Relaxed structures from a DFT study of a free-standing (001) film of 6 cation layers cut from polar orthorhombic (Pca21) Hf0.5Zr0.5O2; polar axis c, Hf and Zr in alternate planes, at +3% biaxial strain, with 1 × (OH⁻ added on the positive face and H⁺ added on the negative face) per 28 Å² cell

They can include metastable forms, forms that only their symmetry keeps from distorting, and reference structures, such as a clean host or a free molecule. Many lattices were held, and may come from another functional. Learned potentials proposed many of the starting structures, and made any amorphous part.

A film (2 H, 6 Hf, 25 O and 6 Zr atoms), relaxed in r2SCAN+rVV10:
39
Lattice="5.1893 0 0 -0.0017 5.4063 0 0 0 29.6" pbc="T T F"
H 3.688 4.865 6.985
O 2.972 4.211 7.109
O 4.978 0.757 7.746
O 0.661 3.285 8.266
Zr 4.049 2.535 8.378
Hf 1.387 5.131 8.38
O 2.531 1.244 9.243
O 2.944 3.993 9.598
O 4.762 2.044 10.3
O 0.518 4.863 10.302
Zr 1.41 2.924 10.686
Hf 3.817 0.178 10.77
O 2.403 1.45 11.86
O 2.793 4.18 12.014
O 4.771 0.673 12.628
O 0.419 3.381 12.603
Zr 3.823 2.529 13.172
Hf 1.345 5.218 13.193
O 2.386 1.221 14.383
O 2.778 3.951 14.465
O 4.792 1.994 15.034
O 0.34 4.712 15.027
Zr 1.37 2.879 15.625
Hf 3.762 0.184 15.654
O 2.494 1.575 16.842
O 2.722 4.263 16.965
O 4.821 0.681 17.497
O 0.354 3.36 17.497
Zr 3.82 2.51 18.121
Hf 1.225 5.109 18.226
O 2.395 1.149 19.275
O 2.756 3.845 19.433
O 0.263 4.583 20.033
O 4.869 1.836 20.079
Hf 3.623 0.127 20.554
Zr 1.519 2.649 20.641
O 2.525 1.408 21.758
O 2.662 4.189 21.897
H 2.284 4.706 22.615

A film (2 H, 6 Hf, 25 O and 6 Zr atoms), relaxed in r2SCAN+rVV10:
39
Lattice="5.1893 0 0 -0.0017 5.4063 0 0 0 29.7" pbc="T T F"
H 1.469 1.993 6.993
O 2.156 1.332 7.196
O 0.243 3.457 7.851
O 4.542 0.59 8.391
Zr 3.821 2.426 8.454
Hf 1.16 5.228 8.517
O 2.674 3.969 9.341
O 2.243 1.269 9.695
O 4.647 2.167 10.427
O 0.411 4.739 10.404
Hf 3.789 0.234 10.794
Zr 1.376 2.873 10.872
O 2.801 4.186 11.966
O 2.425 1.448 12.105
O 4.825 0.68 12.664
O 0.479 3.372 12.777
Zr 3.868 2.514 13.28
Hf 1.395 5.239 13.284
O 2.426 1.216 14.533
O 2.824 3.964 14.511
O 4.834 1.988 15.13
O 0.384 4.728 15.131
Zr 1.414 2.889 15.705
Hf 3.806 0.187 15.768
O 2.53 1.593 16.956
O 2.752 4.266 17.045
O 4.852 0.683 17.608
O 0.384 3.365 17.581
Zr 3.857 2.514 18.227
Hf 1.259 5.106 18.319
O 2.423 1.147 19.379
O 2.781 3.847 19.525
O 0.288 4.579 20.123
O 4.897 1.837 20.186
Hf 3.651 0.127 20.653
Zr 1.547 2.647 20.739
O 2.552 1.406 21.86
O 2.686 4.188 21.993
H 2.305 4.709 22.707

A film (2 H, 6 Hf, 25 O and 6 Zr atoms), relaxed in r2SCAN+rVV10:
39
Lattice="5.1893 0 0 -0.0017 5.4063 0 0 0 29.6" pbc="T T F"
H 3.668 4.857 7.02
O 2.951 4.204 7.149
O 4.961 0.751 7.793
O 0.646 3.279 8.319
Zr 4.032 2.53 8.427
Hf 1.372 5.125 8.425
O 2.514 1.239 9.292
O 2.929 3.99 9.637
O 0.503 4.86 10.348
O 4.742 2.039 10.35
Zr 1.395 2.918 10.73
Hf 3.803 0.171 10.815
O 2.384 1.441 11.913
O 2.776 4.171 12.045
O 0.4 3.38 12.636
O 4.75 0.663 12.686
Zr 3.812 2.528 13.216
Hf 1.337 5.209 13.233
O 2.366 1.222 14.448
O 2.753 3.939 14.475
O 4.769 2.009 15.095
O 0.33 4.699 15.062
Hf 3.761 0.175 15.669
Zr 1.371 2.877 15.694
O 2.697 4.261 16.911
O 2.414 1.496 16.975
O 4.806 0.671 17.509
O 0.362 3.401 17.563
Zr 3.905 2.443 18.233
Hf 1.33 5.222 18.158
O 2.734 3.924 19.327
O 2.344 1.162 19.451
O 4.818 1.899 20.081
O 0.24 4.597 20.076
Hf 3.605 0.016 20.636
Zr 1.51 2.893 20.619
O 2.602 4.156 21.792
O 2.578 1.502 21.918
H 3.003 2.058 22.58
